Relaxed structures from a DFT study of B on Si's site next to N on Si's site in Si (Fd-3m)

They can include metastable forms, forms that only their symmetry keeps from distorting, and reference structures, such as a clean host or a free molecule. Many lattices were held, and may come from another functional. Learned potentials proposed many of the starting structures, and made any amorphous part.

A supercell with the defect (1 B, 1 N and 62 Si atoms), relaxed in r2SCAN:
64
Lattice="10.8884 0 0 0 0 10.8885 0 -10.8885 0" pbc="T T T"
Si 5.952 -10.277 0.615
Si 6.117 -4.659 0.567
Si 8.737 -2.022 0.562
Si 3.474 -1.872 0.608
Si 0.648 -10.188 0.697
Si 8.813 -7.503 0.661
Si 3.381 -7.448 0.7
Si 0.695 -4.726 0.658
Si 7.471 -6.079 1.977
Si 10.161 -3.382 1.976
Si 4.761 -3.333 1.986
Si 7.416 -0.674 1.988
Si 4.723 -8.827 2.054
Si 10.172 -8.833 2.055
Si 2.024 -6.082 2.057
Si 2.026 -0.641 2.055
Si 3.384 -10.189 3.433
Si 8.815 -10.235 3.388
Si 0.68 -7.486 3.403
Si 6.132 -7.488 3.405
Si 8.863 -4.776 3.363
Si 3.426 -4.728 3.387
Si 0.681 -2.052 3.404
Si 6.127 -2.048 3.401
Si 7.511 -3.426 4.73
Si 7.471 -8.913 4.806
Si 2.028 -8.834 4.798
Si 4.763 -6.118 4.77
Si 10.215 -6.132 4.757
Si 2.109 -3.384 4.811
Si 4.763 -0.678 4.763
Si 10.201 -0.689 4.773
Si 8.862 -7.53 6.112
Si 0.722 -4.777 6.109
Si 6.164 -4.767 6.123
Si 8.842 -2.083 6.132
Si 6.106 -10.331 6.236
Si 0.699 -10.237 6.158
Si 3.424 -7.507 6.158
Si 3.522 -2.024 6.234
Si 10.168 -8.914 7.501
Si 7.513 -6.16 7.46
Si 2.109 -6.08 7.497
Si 10.244 -3.427 7.462
Si 4.757 -8.899 7.554
Si 5.102 -3.262 7.622
Si 7.344 -1.016 7.628
Si 2.097 -0.677 7.557
N 6.437 -2.363 8.534
Si 0.678 -7.485 8.838
Si 6.127 -7.488 8.845
Si 8.848 -4.764 8.809
Si 0.682 -2.048 8.846
Si 8.735 -10.329 8.865
Si 3.515 -4.66 8.854
Si 3.468 -10.277 9.02
Si 7.349 -3.26 9.87
Si 7.418 -8.898 10.216
Si 2.026 -8.826 10.247
Si 4.763 -6.117 10.208
Si 10.201 -6.116 10.208
Si 2.097 -3.333 10.211
Si 10.207 -0.678 10.208
B 4.42 -0.333 10.552

A supercell with the defect (1 B, 1 N and 62 Si atoms), relaxed in HSE06:
64
Lattice="10.8884 0 0 0 0 10.8885 0 -10.8885 0" pbc="T T T"
Si 5.951 -10.271 0.622
Si 6.117 -4.658 0.565
Si 8.736 -2.025 0.559
Si 3.469 -1.873 0.614
Si 0.645 -10.188 0.699
Si 8.811 -7.504 0.66
Si 3.38 -7.448 0.702
Si 0.695 -4.726 0.657
Si 7.471 -6.078 1.975
Si 10.162 -3.381 1.975
Si 4.762 -3.333 1.985
Si 7.415 -0.676 1.985
Si 4.721 -8.823 2.058
Si 10.171 -8.833 2.056
Si 2.024 -6.082 2.057
Si 2.025 -0.64 2.056
Si 3.383 -10.189 3.435
Si 8.813 -10.236 3.387
Si 0.679 -7.486 3.404
Si 6.133 -7.486 3.407
Si 8.863 -4.777 3.361
Si 3.425 -4.728 3.386
Si 0.68 -2.052 3.406
Si 6.127 -2.048 3.402
Si 7.513 -3.427 4.728
Si 7.469 -8.915 4.805
Si 2.027 -8.833 4.799
Si 4.764 -6.116 4.771
Si 10.215 -6.131 4.757
Si 2.111 -3.383 4.81
Si 4.764 -0.678 4.762
Si 10.201 -0.688 4.772
Si 8.862 -7.534 6.11
Si 0.723 -4.778 6.108
Si 6.167 -4.767 6.123
Si 8.844 -2.086 6.13
Si 6.107 -10.334 6.236
Si 0.699 -10.237 6.159
Si 3.425 -7.507 6.159
Si 3.526 -2.026 6.236
Si 10.168 -8.915 7.502
Si 7.515 -6.162 7.458
Si 2.111 -6.08 7.498
Si 10.246 -3.428 7.46
Si 4.758 -8.901 7.554
Si 5.11 -3.262 7.623
Si 7.346 -1.022 7.626
Si 2.099 -0.678 7.556
N 6.439 -2.36 8.534
Si 0.676 -7.483 8.838
Si 6.127 -7.489 8.845
Si 8.849 -4.766 8.805
Si 0.682 -2.048 8.845
Si 8.734 -10.332 8.864
Si 3.518 -4.659 8.854
Si 3.461 -10.271 9.02
Si 7.35 -3.261 9.862
Si 7.417 -8.899 10.215
Si 2.023 -8.823 10.249
Si 4.763 -6.117 10.208
Si 10.2 -6.114 10.208
Si 2.098 -3.333 10.21
Si 10.207 -0.678 10.207
B 4.412 -0.326 10.559

A supercell with the defect (1 B, 1 N and 62 Si atoms), relaxed in PBEsol:
64
Lattice="10.8884 0 0 0 0 10.8885 0 -10.8885 0" pbc="T T T"
Si 5.946 -10.282 0.609
Si 6.119 -4.655 0.564
Si 8.731 -2.019 0.559
Si 3.481 -1.861 0.602
Si 0.648 -10.188 0.695
Si 8.811 -7.502 0.662
Si 3.38 -7.444 0.702
Si 0.695 -4.723 0.656
Si 7.469 -6.075 1.976
Si 10.155 -3.378 1.972
Si 4.757 -3.33 1.982
Si 7.412 -0.67 1.987
Si 4.722 -8.826 2.052
Si 10.169 -8.834 2.055
Si 2.021 -6.077 2.061
Si 2.026 -0.64 2.055
Si 3.387 -10.189 3.433
Si 8.815 -10.238 3.389
Si 0.682 -7.49 3.401
Si 6.135 -7.491 3.404
Si 8.865 -4.777 3.362
Si 3.428 -4.724 3.387
Si 0.682 -2.056 3.402
Si 6.129 -2.052 3.4
Si 7.513 -3.427 4.732
Si 7.469 -8.917 4.81
Si 2.028 -8.835 4.801
Si 4.761 -6.121 4.766
Si 10.216 -6.134 4.756
Si 2.113 -3.379 4.816
Si 4.766 -0.68 4.76
Si 10.204 -0.692 4.77
Si 8.862 -7.531 6.111
Si 0.723 -4.778 6.106
Si 6.16 -4.769 6.12
Si 8.842 -2.079 6.132
Si 6.105 -10.336 6.241
Si 0.699 -10.24 6.158
Si 3.424 -7.506 6.159
Si 3.525 -2.021 6.24
Si 10.163 -8.918 7.502
Si 7.513 -6.158 7.461
Si 2.11 -6.076 7.5
Si 10.242 -3.428 7.46
Si 4.753 -8.901 7.556
Si 5.104 -3.262 7.621
Si 7.341 -1.02 7.631
Si 2.098 -0.674 7.562
N 6.442 -2.373 8.528
Si 0.678 -7.488 8.834
Si 6.127 -7.489 8.844
Si 8.851 -4.766 8.814
Si 0.682 -2.051 8.844
Si 8.729 -10.334 8.867
Si 3.517 -4.655 8.852
Si 3.474 -10.282 9.028
Si 7.349 -3.259 9.868
Si 7.416 -8.898 10.22
Si 2.028 -8.825 10.248
Si 4.763 -6.117 10.208
Si 10.204 -6.12 10.211
Si 2.1 -3.329 10.215
Si 10.21 -0.679 10.205
B 4.416 -0.324 10.557

A supercell with the defect (1 B, 1 N and 62 Si atoms), relaxed in RPBE:
64
Lattice="10.8884 0 0 0 0 10.8885 0 -10.8885 0" pbc="T T T"
Si 5.95 -10.28 0.611
Si 6.12 -4.658 0.568
Si 8.736 -2.023 0.563
Si 3.479 -1.87 0.603
Si 0.649 -10.189 0.695
Si 8.812 -7.504 0.661
Si 3.381 -7.447 0.7
Si 0.695 -4.725 0.656
Si 7.47 -6.078 1.976
Si 10.159 -3.379 1.975
Si 4.759 -3.333 1.985
Si 7.415 -0.673 1.987
Si 4.725 -8.827 2.053
Si 10.172 -8.834 2.055
Si 2.023 -6.081 2.059
Si 2.027 -0.643 2.054
Si 3.386 -10.19 3.432
Si 8.815 -10.237 3.388
Si 0.681 -7.488 3.402
Si 6.135 -7.489 3.404
Si 8.864 -4.777 3.362
Si 3.427 -4.727 3.387
Si 0.682 -2.055 3.403
Si 6.128 -2.049 3.401
Si 7.511 -3.426 4.731
Si 7.469 -8.915 4.807
Si 2.028 -8.835 4.799
Si 4.762 -6.119 4.768
Si 10.215 -6.133 4.757
Si 2.111 -3.381 4.812
Si 4.764 -0.679 4.762
Si 10.203 -0.69 4.771
Si 8.862 -7.531 6.111
Si 0.722 -4.777 6.107
Si 6.161 -4.767 6.122
Si 8.842 -2.08 6.132
Si 6.107 -10.331 6.236
Si 0.699 -10.238 6.159
Si 3.425 -7.507 6.159
Si 3.522 -2.024 6.236
Si 10.166 -8.915 7.503
Si 7.513 -6.159 7.461
Si 2.11 -6.079 7.499
Si 10.242 -3.428 7.461
Si 4.755 -8.901 7.555
Si 5.096 -3.262 7.621
Si 7.344 -1.011 7.628
Si 2.098 -0.676 7.558
N 6.424 -2.35 8.547
Si 0.679 -7.486 8.835
Si 6.127 -7.488 8.844
Si 8.849 -4.765 8.812
Si 0.681 -2.049 8.845
Si 8.734 -10.329 8.864
Si 3.515 -4.658 8.852
Si 3.472 -10.281 9.022
Si 7.35 -3.26 9.876
Si 7.417 -8.898 10.218
Si 2.028 -8.827 10.245
Si 4.763 -6.117 10.208
Si 10.202 -6.118 10.21
Si 2.098 -3.333 10.212
Si 10.207 -0.679 10.206
B 4.421 -0.333 10.551
